Relaxed crystal structures

Y5Pd2Sb (I4/mcm), relaxed in r2SCAN:
{"group": "I4/mcm", "cell": {"a": 7.767, "c": 13.648}, "sites": [["Y", "4c", 0, 0, 0], ["Y", "16l", 0.1558, 0.6558, 0.1425], ["Pd", "8h", 0.3635, 0.8635, 0], ["Sb", "4a", 0, 0, 0.25]]}

Y12Pd2In3 (I4/mmm), relaxed in r2SCAN:
{"group": "I4/mmm", "cell": {"a": 9.798, "c": 10.141}, "sites": [["Y", "8h", 0.1905, 0.1905, 0], ["Y", "16n", 0, 0.2528, 0.303], ["Pd", "4e", 0, 0, 0.1435], ["In", "2b", 0, 0, 0.5], ["In", "4c", 0, 0.5, 0]]}

Y12Pd2Pb3 (I4/mmm), relaxed in r2SCAN:
{"group": "I4/mmm", "cell": {"a": 9.746, "c": 10.399}, "sites": [["Y", "8h", 0.1882, 0.1882, 0], ["Y", "16n", 0, 0.2516, 0.3002], ["Pd", "4e", 0, 0, 0.141], ["Pb", "2b", 0, 0, 0.5], ["Pb", "4c", 0, 0.5, 0]]}

Y12Mg3Pd2 (I4/mmm), relaxed in r2SCAN:
{"group": "I4/mmm", "cell": {"a": 9.92, "c": 10.025}, "sites": [["Y", "8h", 0.192, 0.192, 0], ["Y", "16n", 0, 0.2526, 0.3021], ["Pd", "4e", 0, 0, 0.1472], ["Mg", "2b", 0, 0, 0.5], ["Mg", "4c", 0, 0.5, 0]]}

La4Y8Pd2In3 (I4/mmm), relaxed in r2SCAN:
{"group": "I4/mmm", "cell": {"a": 9.893, "c": 10.427}, "sites": [["La", "8h", 0.1929, 0.1929, 0], ["Y", "16n", 0, 0.2534, 0.3042], ["Pd", "4e", 0, 0, 0.1529], ["In", "2b", 0, 0, 0.5], ["In", "4c", 0, 0.5, 0]]}

La8Y4Pd2In3 (I4/mmm), relaxed in r2SCAN:
{"group": "I4/mmm", "cell": {"a": 9.523, "c": 11.591}, "sites": [["Y", "8h", 0.1962, 0.1962, 0], ["La", "16n", 0, 0.254, 0.2972], ["Pd", "4e", 0, 0, 0.1201], ["In", "2b", 0, 0, 0.5], ["In", "4c", 0, 0.5, 0]]}

Y12Pd2Tl3 (I4/mmm), relaxed in r2SCAN:
{"group": "I4/mmm", "cell": {"a": 9.817, "c": 10.151}, "sites": [["Y", "8h", 0.1881, 0.1881, 0], ["Y", "16n", 0, 0.2523, 0.3043], ["Pd", "4e", 0, 0, 0.1443], ["Tl", "2b", 0, 0, 0.5], ["Tl", "4c", 0, 0.5, 0]]}

Y12Pd2Cd3 (I4/mmm), relaxed in r2SCAN:
{"group": "I4/mmm", "cell": {"a": 9.784, "c": 10.062}, "sites": [["Y", "8h", 0.19, 0.19, 0], ["Y", "16n", 0, 0.2541, 0.307], ["Pd", "4e", 0, 0, 0.1454], ["Cd", "2b", 0, 0, 0.5], ["Cd", "4c", 0, 0.5, 0]]}
